Relaxed structures: AgRe on amorphous ZrO2

The learned potential PET-MAD made the oxide and the electrode by melting and quenching. DFT then relaxed the atoms toward forces of 0.1 eV/Å.

A periodic stack of oxide and electrode (Ag38O84Re38Zr42), relaxed in r2SCAN:
202
Lattice="10.5 0 0 0 10.5 0 0 0 26.9681" pbc="T T T"
Zr 2.057 2.297 0.055
Zr 2.096 7.964 0.088
O 0.541 9.141 0.158
Zr 9.756 0.198 0.333
Zr 7.397 2.647 0.513
O 3.39 3.85 0.565
Zr 9.834 5.306 0.561
O 1.038 6.353 0.868
O 3.741 6.361 0.891
O 3.255 0.937 1.046
O 5.76 9.39 1.053
O 0.841 3.76 1.159
O 6.383 6.893 1.352
O 5.984 4.143 1.533
O 0.71 1.222 1.567
O 3.079 8.865 1.6
O 8.448 9.038 1.639
O 6.009 1.511 1.678
O 8.688 3.954 1.729
O 8.57 1.219 1.84
Zr 2.39 5.078 1.9
Zr 4.69 7.721 2.235
O 9.201 6.401 2.252
Zr 7.016 10.299 2.515
Zr 2.232 0.077 2.609
Zr 7.339 5.605 2.667
Zr 10.134 2.482 2.869
Zr 5.323 2.862 3.149
O 0.741 9.083 3.236
O 3.5 4.053 3.329
O 2.868 6.638 3.399
Zr 9.417 8.132 3.351
O 3.795 1.489 3.603
O 5.488 6.32 3.602
O 5.642 9.01 3.641
O 0.568 4.087 3.744
O 6.994 3.935 3.944
O 1.295 1.45 4.011
O 3.142 9.589 4.137
O 6.261 1.14 4.186
O 8.226 9.644 4.183
O 7.813 6.991 4.267
O 9.29 1.669 4.589
O 0.2 6.91 4.711
Zr 4.088 5.593 4.946
Zr 1.941 8.085 4.877
Zr 4.562 0.143 5.057
Zr 2.683 2.821 5.054
O 4.809 3.565 5.296
Zr 6.234 7.782 5.285
Zr 0.211 5.022 5.501
O 4.012 7.59 5.582
Zr 7.73 0.626 5.701
O 2.355 4.895 5.722
Zr 0.356 0.91 5.87
Zr 6.919 4.062 5.974
O 8.854 4.587 6.021
O 1.174 9.568 5.965
O 6.141 9.755 6.126
O 3.357 1.268 6.186
O 0.957 2.806 6.236
O 5.902 5.88 6.17
O 7.057 2.239 6.707
O 9.257 0.197 6.852
Ag 0.861 8.37 7.932
Ag 1.8 5.707 7.974
Ag 9.37 6.243 8.228
Ag 6.405 6.792 8.326
Ag 10.013 3.535 8.371
Ag 3.424 0.629 8.528
Ag 8.588 8.902 8.532
Ag 3.587 8.114 8.612
Ag 3.759 3.543 8.99
Ag 10.212 0.662 9.108
Ag 5.972 9.742 9.054
Ag 7.677 2.141 9.191
Re 1.325 4.123 10.325
Ag 5.99 4.698 10.322
Re 0.779 6.856 10.252
Re 1.733 9.689 10.262
Re 3.249 6.036 10.433
Re 7.991 7.141 10.536
Ag 5.201 1.666 10.654
Re 2.099 1.707 10.86
Re 5.348 7.515 10.885
Re 9.405 5.004 10.958
Ag 7.781 0.054 11.11
Re 10.081 2.447 11.091
Re 4.045 9.611 11.095
Re 9.994 8.899 11.185
Ag 7.397 2.854 11.874
Re 3.455 3.668 11.886
Re 1.989 8.068 12.371
Re 1.581 5.444 12.504
Re 0.96 0.183 12.563
Re 7.315 5.6 12.714
Re 9.904 6.961 12.711
Re 4.329 6.104 12.761
Re 7.076 8.08 12.841
Ag 3.791 1.141 13.084
Re 9.487 4.265 13.32
Re 9.386 1.531 13.379
Re 1.227 2.737 13.377
Re 4.57 8.751 13.397
Ag 6.509 0.744 13.547
Re 5.538 3.987 13.493
Re 9.031 9.531 13.591
Re 3.119 4.071 14.421
Re 2.331 9.717 14.548
Re 2.909 6.946 14.703
Re 5.84 6.478 14.79
Re 0.662 5.5 14.877
Re 8.403 7.01 14.863
Re 0.417 7.995 14.891
Re 0.192 0.333 15.239
Re 6.752 9.025 15.309
Re 2.491 1.805 15.568
Ag 7.562 4.328 15.617
Re 4.51 10.461 15.563
Ag 5.302 2.651 15.847
Ag 10.033 3.016 15.787
Ag 7.812 1.161 16.003
Re 4.43 8.152 16.315
Re 9.058 9.116 16.359
Ag 4.259 5.263 16.781
Ag 1.717 4.135 17.16
Ag 9.616 5.631 17.202
Ag 1.797 6.853 17.334
Ag 6.887 6.585 17.416
Ag 1.347 9.479 17.442
Ag 0.861 1.641 17.87
Ag 3.7 2.391 18.106
Ag 8.631 3.126 18.157
Ag 6.684 9.21 18.168
Ag 3.937 10.127 18.325
Ag 6.295 1.404 18.355
Ag 6.018 4.108 18.5
Ag 9.063 0.265 18.602
Ag 9.45 7.954 18.705
Ag 4.287 7.354 18.833
O 2.784 0.665 20.523
O 10.074 6.724 20.477
O 1.484 4.156 20.563
O 10.109 1.719 20.835
O 5.106 4.947 20.77
O 6.962 6.991 20.761
O 3.17 7.101 20.88
O 7.037 0.64 20.981
O 8.544 3.965 20.982
Zr 1.529 2.034 21.217
Zr 2.905 9.08 21.203
Zr 3.246 5.099 21.27
O 0.933 9.238 21.33
O 4.823 9.924 21.319
Zr 5.069 1.454 21.389
Zr 10.247 4.948 21.405
Zr 6.557 8.79 21.384
Zr 6.929 5.151 21.636
O 3.461 2.93 21.732
Zr 8.357 1.88 21.924
O 6.474 2.925 22.039
Zr 10.157 7.965 22.058
O 8.402 9.048 22.245
O 0.866 6.409 22.726
O 8.812 6.009 22.772
O 5.555 7.987 22.936
O 0.476 3.744 23
O 1.869 1.344 23.205
O 3.066 4.923 23.288
O 2.961 9.062 23.252
O 4.83 1.63 23.434
O 9.761 0.998 23.501
O 7.298 0.873 23.626
O 6.482 5.047 23.589
O 8.424 3.261 23.835
Zr 3.267 2.84 23.884
O 0.026 9.021 24.05
Zr 8.486 9.878 24.143
Zr 6.435 2.828 24.253
Zr 1.399 5.45 24.358
Zr 1.622 10.194 24.385
Zr 4.421 8.063 24.514
Zr 10.188 2.611 24.611
Zr 8.054 5.794 24.654
O 7.863 7.857 24.725
O 4.665 3.809 25.098
O 1.672 3.47 25.265
O 2.541 6.846 25.3
O 10.051 5.046 25.391
O 5.638 9.367 25.457
O 3.328 1.472 25.559
O 0.701 0.99 25.847
O 5.554 6.741 25.773
O 3.069 9.374 25.795
O 6.174 1.676 26.072
O 7.049 4.189 26.063
O 8.264 9.952 26.19
O 9.096 2.191 26.429
Zr 4.734 0.338 26.587
Zr 5.079 4.963 26.693
O 8.368 6.456 26.724
Zr 7.129 8.153 26.689

A periodic stack of oxide and electrode (Ag38O84Re38Zr42), relaxed in r2SCAN:
202
Lattice="10.5 0 0 0 10.5 0 0 0 27.5791" pbc="T T T"
Zr 6.596 8.604 0.165
Zr 4.034 0.172 0.43
Zr 7.884 1.973 0.437
Zr 3.683 3.545 0.627
O 0.325 5.453 0.731
O 7.035 0.129 0.898
O 7.281 3.924 1.016
O 1.802 2.797 1.205
O 5.909 6.795 1.19
Zr 9.839 7.043 1.163
O 9.684 2.921 1.375
O 4.854 9.071 1.366
O 2.235 10.393 1.363
O 8.098 8.412 1.657
O 4.614 1.785 1.752
O 2.32 7.642 1.803
O 10.343 0.261 1.927
O 3.979 5 2.019
Zr 4.205 7.349 2.333
O 8.702 5.839 2.508
Zr 8.394 10.16 2.521
O 7.741 1.799 2.614
Zr 0.771 2.106 2.759
Zr 8.217 3.865 2.892
Zr 1.552 9.101 2.984
O 10.302 7.908 3.079
Zr 5.724 1.443 3.537
O 3.502 8.852 3.702
O 6.649 10.154 3.703
O 6.116 3.543 3.82
O 2.433 3.115 3.88
O 10.028 3.307 3.89
O 1.393 0.556 4.028
Zr 3.989 4.608 4.017
O 5.126 6.464 4.12
Zr 8.95 6.803 4.292
O 2.554 5.942 4.38
O 9.199 10.192 4.423
O 4.131 0.925 4.746
O 8.161 4.833 4.791
O 7.578 7.863 5.289
O 1.379 8.714 5.311
O 6.771 1.561 5.509
O 10.322 6.141 5.548
Zr 3.551 9.523 5.597
Zr 2.732 2.217 5.662
Zr 7.432 10.123 5.682
Zr 0.297 0.033 5.822
O 4.306 3.513 5.755
Zr 6.731 3.642 5.943
Zr 10.14 3.948 5.875
Zr 5.682 7.161 5.944
O 0.586 2.091 6.022
Zr 1.818 6.513 6.06
O 5.529 9.286 6.123
O 3.652 7.507 6.362
O 2.394 0.346 6.617
O 1.544 4.54 6.607
O 6.064 5.386 6.694
O 9.076 10.33 6.837
O 8.53 3.462 6.902
Ag 1.805 9.765 8.553
Ag 6.395 1.781 8.705
Ag 4.913 4.288 8.735
Ag 7.971 4.725 8.935
Ag 9.204 10.304 8.96
Ag 1.974 4.29 9.147
Ag 6.425 9.605 9.095
Ag 0.258 6.627 9.284
Ag 5.613 6.961 9.42
Ag 8.299 7.663 9.414
Ag 2.897 7.13 9.471
Ag 3.716 1.877 9.836
Ag 4.006 9.562 10.319
Ag 8.826 2.272 10.394
Re 0.788 1.025 10.514
Ag 6.382 3.262 10.92
Re 0.8 8.898 10.867
Ag 9.842 4.751 11.042
Ag 7.253 5.92 11.339
Re 4.085 4.816 11.369
Re 6.656 0.494 11.646
Re 9.146 10.286 11.625
Re 1.806 3.105 11.677
Re 1.858 5.795 11.742
Re 9.438 7.596 12.084
Re 4.825 7.262 12.169
Re 2.294 0.368 12.313
Re 7.02 8.688 12.485
Re 2.448 8.104 12.593
Re 4.025 2.216 12.708
Re 10.424 1.618 12.931
Re 4.655 9.996 12.977
Re 8.378 3.115 13.128
Re 5.808 4.441 13.3
Re 0.185 9.433 13.486
Re 0.558 4.263 13.561
Re 8.753 5.586 13.642
Re 6.323 1.752 13.747
Re 3.398 5.608 13.909
Re 6.415 6.722 14.131
Re 0.766 6.805 14.129
Re 8.522 0.372 14.216
Re 2.076 2.146 14.338
Re 8.708 8.078 14.629
Re 4.296 8.043 14.727
Re 2.422 9.783 14.791
Re 6.363 9.535 14.972
Re 4.355 3.355 15.08
Re 4.271 0.817 15.411
Re 0.35 0.577 15.625
Ag 7.204 4.323 15.741
Re 1.982 4.509 15.683
Ag 9.746 3.08 15.854
Re 2.331 7.156 16.058
Re 0.319 8.698 16.122
Ag 6.922 1.623 16.388
Ag 4.854 5.746 16.409
Ag 9.759 5.881 16.363
Re 8.501 9.705 16.514
Re 2.536 2.225 16.831
Ag 7.212 7.158 16.857
Ag 4.702 8.291 17.58
Ag 2.342 9.961 17.741
Ag 5.276 3.278 17.917
Ag 4.983 0.523 18.169
Ag 0.229 1.491 18.343
Ag 8.106 3.842 18.334
Ag 0.42 4.247 18.282
Ag 3.071 4.933 18.293
Ag 1.239 7.197 18.517
Ag 7.995 1.041 18.734
Ag 10.003 9.386 18.833
Ag 5.966 5.896 19.011
Ag 8.939 6.47 18.96
Ag 7.16 8.904 18.976
Ag 2.746 2.076 19.509
O 2.125 6.835 20.637
O 1.335 3.854 21.137
O 5.088 4.047 21.057
O 3.892 9.607 21.088
O 9.568 6.803 21.214
O 8.361 2.553 21.284
O 7.493 9.002 21.387
Zr 0.689 5.718 21.546
O 10.025 0.451 21.604
Zr 7.84 0.404 21.665
O 6.038 1.313 21.828
Zr 10.319 2.614 21.819
Zr 3.359 7.852 21.829
O 3.203 2.194 21.897
Zr 6.714 3.644 22.082
Zr 4.208 0.577 22.397
Zr 3.507 4.157 22.352
O 4.525 6.398 22.515
Zr 8.204 7.435 22.514
O 9.847 4.366 22.721
O 7.266 5.516 22.724
O 1.846 8.54 23.024
O 2.023 5.64 23.069
Zr 0.428 10.119 23.209
O 9.565 8.674 23.435
O 5.204 4.049 23.617
O 7.802 0.268 23.75
O 10.386 1.795 23.717
O 4.407 9.231 23.713
O 2.328 0.357 23.796
O 6.625 8.005 23.804
O 7.603 2.917 23.973
O 2.809 3.562 24.344
Zr 5.67 6.332 24.316
O 4.893 1.26 24.352
O 8.928 6.571 24.42
Zr 8.86 4.577 24.547
Zr 6.189 9.838 24.773
Zr 2.786 8.703 24.938
O 3.681 6.843 25.057
Zr 8.95 1.319 25.184
Zr 2.619 1.768 25.206
Zr 2.039 5.527 25.153
Zr 5.778 2.942 25.293
O 10.433 10.114 25.258
O 6.936 4.914 25.387
O 1.17 7.455 25.384
O 0.205 4.786 25.482
Zr 9.543 8.114 25.576
O 7.791 9.18 26.003
O 6.969 1.555 26.152
O 9.011 3.183 26.269
O 5.962 7.133 26.252
O 1.036 1.872 26.393
O 2.549 10.119 26.422
O 5.191 9.755 26.501
O 3.979 1.932 26.743
O 5.174 4.166 26.913
O 2.413 4.423 26.871
O 9.287 0.798 27.166
O 8.492 6.72 27.182
Zr 0.366 3.733 27.355
Zr 6.723 5.55 27.399
Zr 0.653 0.001 27.456
O 10.447 8.607 27.501

A periodic stack of oxide and electrode (Ag38O84Re38Zr42), relaxed in r2SCAN:
202
Lattice="10.5 0 0 0 10.5 0 0 0 27.3524" pbc="T T T"
Zr 6.563 6.309 0.043
Zr 8.319 9.261 0.013
O 9.029 4.234 0.246
Zr 1.442 5.511 0.239
Zr 3.889 8.291 0.211
O 4.669 10.149 0.205
Zr 7.746 2.522 0.344
O 3.809 3.081 0.265
O 0.53 0.669 0.377
Zr 1.859 2.218 0.678
O 8.338 0.618 0.89
O 5.875 1.717 0.944
O 4.722 6.448 0.851
O 6.658 8.445 0.913
O 6.616 4.309 1.085
O 2.235 7.291 1.214
O 8.039 6.487 1.465
O 1.675 4.066 1.658
O 0.051 6.064 1.681
Zr 4.925 3.579 1.848
O 3.226 1.083 1.925
O 9.289 8.979 1.885
Zr 5.115 0.189 2.248
Zr 8.944 4.827 2.219
Zr 9.843 0.588 2.258
O 4.169 8.788 2.298
O 8.677 2.621 2.371
Zr 0.583 7.792 2.6
O 0.887 1.924 2.76
Zr 7.55 7.992 2.842
O 3.72 4.781 3.026
Zr 3.99 6.858 3.01
O 0.948 9.788 2.965
O 6.051 6.611 3.167
O 5.315 2.232 3.278
O 6.785 9.97 3.254
Zr 2.27 0.668 3.695
Zr 1.712 4.032 3.825
O 10.169 4.207 3.844
O 9.444 7.277 3.829
O 7.558 4.526 3.947
O 2.025 7.159 3.903
O 9.163 0.685 4.261
O 4.172 0.092 4.389
O 2.817 2.515 4.501
Zr 8.627 2.795 4.502
O 7.259 8.052 4.927
O 4.371 6.828 5.038
Zr 6.345 5.865 5.097
Zr 4.824 2.538 5.273
Zr 7.204 10.192 5.274
O 6.928 1.798 5.422
O 2.038 4.913 5.581
O 1.704 0.139 5.663
O 5.343 4.32 5.817
Zr 9.128 7.483 5.864
O 9.926 2.406 6.021
Zr 2.442 6.848 5.952
Zr 10.381 0.527 6.271
O 7.969 5.944 6.341
O 0.536 7.428 6.298
O 8.926 9.56 6.287
Zr 3.874 10.14 6.406
O 5.824 9.798 6.589
O 4.159 1.57 6.868
O 3.121 8.433 7.039
Ag 6.813 2.283 7.917
Ag 1.782 4.484 8.069
Ag 9.282 5.094 8.168
Ag 10.377 2.463 8.565
Ag 6.277 6.031 8.917
Ag 0.681 7.187 8.914
Ag 8.42 8.25 8.86
Ag 4.48 3.815 8.995
Ag 5.816 9.125 9.23
Ag 0.398 10.304 9.183
Ag 3.401 6.374 9.396
Ag 2.646 1.637 9.583
Ag 2.888 9.148 9.557
Ag 8.221 0.471 9.754
Ag 8.155 3.323 10.005
Ag 5.635 1.656 10.327
Ag 0.472 4.645 10.46
Ag 8.484 6.172 10.62
Ag 9.945 8.568 11.123
Ag 0.17 1.814 11.245
Ag 5.38 7.116 11.33
Ag 5.996 4.309 11.416
Ag 3.181 4.508 11.55
Re 1.873 7.292 11.637
Ag 4.639 9.984 11.612
Ag 7.326 9.177 11.807
Re 1.74 9.884 12.182
Re 7.895 1.675 12.406
Re 2.922 1.776 12.4
Re 8.887 4.059 12.605
Re 10.401 6.317 12.8
Re 7.4 6.244 13.139
Re 9.823 10.453 13.112
Re 5.433 1.714 13.196
Re 0.931 3.693 13.179
Re 3.597 8.034 13.26
Re 2.272 5.8 13.965
Re 6.647 3.76 14.058
Re 4.97 5.807 14.123
Re 8.886 8.122 14.05
Re 1.138 8.445 14.24
Re 1.343 1.214 14.261
Re 3.578 3.425 14.334
Re 5.963 8.335 14.302
Re 3.687 10.388 14.327
Re 7.273 0.139 14.381
Re 9.304 2.387 14.536
Re 9.503 5.317 15.003
Re 9.817 10.195 15.622
Re 5.456 1.821 15.716
Re 1.148 3.705 15.658
Re 7.288 6.316 15.745
Re 3.479 7.811 15.722
Re 1.447 6.237 16.249
Re 5.432 4.521 16.255
Re 9.949 7.588 16.349
Re 1.916 9.849 16.292
Re 5.296 9.876 16.328
Re 2.91 1.667 16.374
Re 7.73 3.367 16.367
Re 7.617 8.744 16.431
Re 7.798 0.956 16.758
Re 0.035 1.766 16.843
Ag 9.81 4.928 17.767
Ag 5.551 7.289 17.792
Ag 3.438 5.579 17.965
Ag 4.437 2.822 18.301
Ag 1.646 3.481 18.466
Ag 7.06 4.979 18.532
Ag 1.379 8.093 18.468
Ag 9.657 9.996 18.466
Ag 3.826 9.398 18.617
Ag 8.62 7.426 18.793
Ag 6.694 9.83 18.79
Ag 1.73 0.64 18.865
Ag 9.05 2.382 18.938
O 4.749 3.333 20.517
O 7.454 2.568 20.565
O 2.567 5.074 20.85
O 5.092 6.815 20.778
Zr 5.713 1.644 21.008
O 8.002 7.997 20.95
O 6.624 10.196 20.981
O 9.143 5.386 21.431
O 0.736 7.269 21.362
Zr 4.459 5.065 21.495
Zr 5.083 8.679 21.482
O 0.026 3.258 21.628
Zr 0.831 5.267 21.722
O 4.244 0.228 21.773
O 0.076 10.253 21.75
Zr 8.485 9.775 21.909
Zr 8.455 3.496 21.969
Zr 1.46 8.837 22.197
O 6.643 4.886 22.434
Zr 7.872 6.64 22.417
O 8.879 1.485 22.584
O 3.428 8.192 22.742
Zr 0.508 1.595 22.916
O 5.688 2.207 22.906
O 2.411 2.617 22.997
O 6.167 7.919 23.079
O 8.956 8.274 23.276
Zr 3.784 1.155 23.494
O 1.665 5.598 23.541
O 7.293 10.248 23.491
O 1.982 0.123 23.639
O 4.211 5.053 23.563
O 8.02 3.372 24.05
O 8.96 5.783 24.123
O 1.073 8.122 24.121
O 0.33 3.294 24.245
Zr 5.912 3.944 24.341
O 10.147 0.583 24.598
Zr 8.12 1.313 24.584
Zr 2.963 7.227 24.601
Zr 2.345 3.98 24.655
Zr 6.268 9.005 24.841
O 4.831 0.052 24.856
O 4.126 2.833 24.928
Zr 9.754 7.456 24.974
Zr 9.547 4.189 25.508
O 4.834 7.735 25.713
O 6.478 2.348 25.817
O 6.523 5.165 25.752
Zr 1.119 10.276 25.813
O 2.793 5.735 25.946
O 7.725 7.73 25.931
O 7.364 10.359 25.965
O 2.472 8.674 26.116
O 9.036 2.275 26.169
O 0 5.982 26.187
O 2.578 1.145 26.269
O 10.114 8.908 26.421
Zr 4.717 1.452 26.541
O 1.278 3.669 26.511

A periodic stack of oxide and electrode (Ag38O84Re38Zr42), relaxed in r2SCAN:
202
Lattice="10.5 0 0 0 10.5 0 0 0 27.1735" pbc="T T T"
O 4.737 2.723 0.036
Zr 7.244 5.921 0.433
Zr 3.839 7.59 0.446
Zr 9.158 9.195 0.373
O 5.073 9.233 0.515
O 2.816 0.647 0.595
Zr 10.113 4.193 0.692
O 8.707 2.499 0.771
O 1.377 2.895 0.92
Zr 6.632 2.535 1.118
O 2.116 8.459 1.074
O 0.208 0.158 1.174
O 1.06 5.446 1.155
O 5.413 6.545 1.244
O 7.653 7.938 1.175
O 5.537 0.968 1.707
O 10.128 8.06 1.738
O 6.516 4.46 1.835
O 3.494 4.211 1.899
O 8.161 10.347 1.872
O 8.734 5.535 1.956
Zr 6.25 9.62 2.245
Zr 2.127 10.153 2.263
Zr 1.296 6.922 2.44
Zr 9.526 1.361 2.595
O 3.448 7.08 2.628
O 10.063 3.413 2.767
Zr 4.773 5.394 2.855
O 7.609 2.271 3.115
Zr 1.876 3.27 3.051
Zr 8.616 7.453 3.096
O 3.967 9.798 3.229
O 1.08 1.134 3.368
Zr 8 4.261 3.502
O 3.473 2.213 3.64
O 6.578 8.142 3.598
O 2.057 5.172 3.824
O 1.598 8.746 3.829
O 10.427 6.693 3.89
O 5.883 4.195 4.124
O 6.421 0.2 4.196
O 7.954 6.029 4.522
O 9.399 1.098 4.623
Zr 3.611 7.973 4.627
Zr 4.378 0.848 4.726
O 8.929 8.716 4.656
O 4.572 6.19 4.825
O 1.108 3.183 5.14
Zr 7.51 1.637 5.312
O 8.237 3.642 5.48
Zr 0.267 8.1 5.47
Zr 0.818 1.153 5.584
Zr 6.934 8.966 5.574
O 4.843 9.13 5.707
Zr 1.518 5.091 5.777
O 2.144 7.184 5.81
O 2.763 0.676 5.853
O 5.501 2.225 5.855
Zr 5.029 4.322 5.971
O 0.424 9.832 6.376
Zr 8.205 5.634 6.512
O 10.26 6.164 6.464
O 7.511 0.104 6.573
O 3.158 4.503 6.653
O 7.549 7.496 6.799
O 6.385 4.999 7.164
Ag 9.724 2.996 7.87
Ag 3.725 0.375 8.18
Ag 1.572 9.226 8.445
Ag 5.492 2.491 8.845
Ag 0.5 6.612 8.771
Ag 8.073 0.799 8.866
Ag 7.178 8.49 8.941
Ag 4.256 8.29 9.397
Ag 0.311 1.113 9.472
Ag 2.719 2.638 9.509
Ag 3.018 5.501 9.479
Ag 5.877 5.87 9.451
Ag 7.791 3.508 9.941
Ag 9.751 8.975 9.939
Ag 0.331 4.147 10.222
Ag 8.701 6.239 10.168
Ag 5.743 0.151 10.313
Re 2.729 0.003 10.748
Ag 1.948 7.7 10.85
Re 4.732 3.901 11.113
Ag 6.261 7.982 11.42
Ag 8.66 0.529 11.682
Re 1.32 1.684 12.02
Re 2.44 3.972 12.109
Ag 7.056 5.313 12.12
Re 4.142 6.202 12.151
Re 3.995 1.51 12.258
Ag 9.222 3.152 12.267
Re 6.431 2.445 12.404
Re 3.905 9.107 12.412
Ag 0.345 6.257 12.52
Ag 8.719 8.268 12.459
Ag 0.662 9.542 12.539
Re 6.156 10.373 13.077
Re 4.955 4.356 13.735
Re 5.535 7.091 14.064
Re 2.473 7.889 14.096
Re 2.666 0.304 14.23
Re 0.038 1.456 14.209
Re 2.476 2.763 14.329
Re 2.547 5.412 14.318
Ag 10.311 4.352 14.413
Ag 8.314 6.385 14.362
Re 8.002 1.166 14.454
Re 7.375 3.659 14.526
Re 5.094 1.679 14.754
Re 10.396 8.238 14.863
Re 7.528 9.094 14.954
Re 4.666 9.356 15.063
Re 9.709 10.255 16
Re 6.001 5.364 16.076
Re 4.044 3.802 16.181
Re 3.78 6.914 16.177
Re 1.046 6.574 16.28
Re 1.335 1.169 16.406
Re 2.179 9.191 16.391
Re 6.484 0.243 16.547
Re 1.564 3.897 16.488
Re 6.731 2.745 16.646
Ag 9.52 2.696 16.627
Ag 8.835 5.294 16.728
Re 6.175 7.813 16.666
Re 3.839 0.823 16.9
Ag 9.433 7.88 17.661
Re 4.356 9.005 17.953
Re 2.999 5.318 18.111
Re 2.814 2.615 18.298
Ag 8.562 0.915 18.405
Re 2.156 7.551 18.41
Ag 7.165 6.325 18.649
Ag 0.546 10.156 18.579
Ag 5.338 4.172 18.735
Ag 0.215 5.287 18.682
Ag 7.232 9.148 18.814
Ag 5.811 1.452 18.982
Ag 8.041 3.568 19.003
O 4.334 9.567 20.029
O 2.606 2.562 20.434
O 1.819 7.843 20.378
O 7.821 5.596 20.676
Zr 3.455 0.778 20.791
O 10.486 10.089 20.767
Zr 2.463 4.548 20.882
O 0.502 4.933 20.983
O 5.861 7.691 21.01
O 3.92 5.953 21.309
Zr 3.723 7.934 21.28
O 7.796 0.494 21.513
Zr 6.31 9.622 21.583
O 8.696 2.987 21.685
Zr 6.071 5.773 21.715
O 5.23 0.988 21.757
Zr 0.626 8.499 21.923
Zr 9.806 1.012 22.021
O 5.656 3.822 22.049
Zr 9.241 5.047 21.954
O 2.471 10.061 22.075
Zr 6.883 2.289 22.337
O 0.76 2.134 22.807
O 9.968 7.017 22.801
O 4.73 9.001 22.874
O 2.436 4.604 23.071
O 2.316 7.745 23.136
O 7.506 5.553 23.245
O 10.374 9.844 23.241
O 7.291 8.903 23.296
O 5.136 6.441 23.637
O 8.551 1.153 23.851
O 9.804 4.486 23.872
Zr 1.101 3.522 24.144
Zr 3.028 9.565 24.101
O 6.88 2.909 24.253
Zr 3.223 6.066 24.496
Zr 8.805 9.689 24.52
Zr 6.202 4.796 24.706
Zr 5.886 8.36 24.756
Zr 9.998 6.33 24.883
O 4.278 4.418 25.109
O 4.738 10.3 25.063
O 1.269 5.598 25.174
O 1.779 10.479 25.294
O 3.772 7.983 25.388
O 2.27 2.655 25.623
Zr 8.272 2.229 25.672
O 9.83 8.245 25.682
O 6.455 6.611 25.83
O 7.366 9.17 25.883
O 10.271 2.947 25.968
O 9.47 0.393 26.15
O 7.121 4.059 26.495
Zr 0.995 1.224 26.641
O 6.763 1.288 26.591
O 9.184 5.623 26.582
O 3.255 5.913 26.716
Zr 4.712 0.663 26.903
Zr 3.163 3.892 27.038
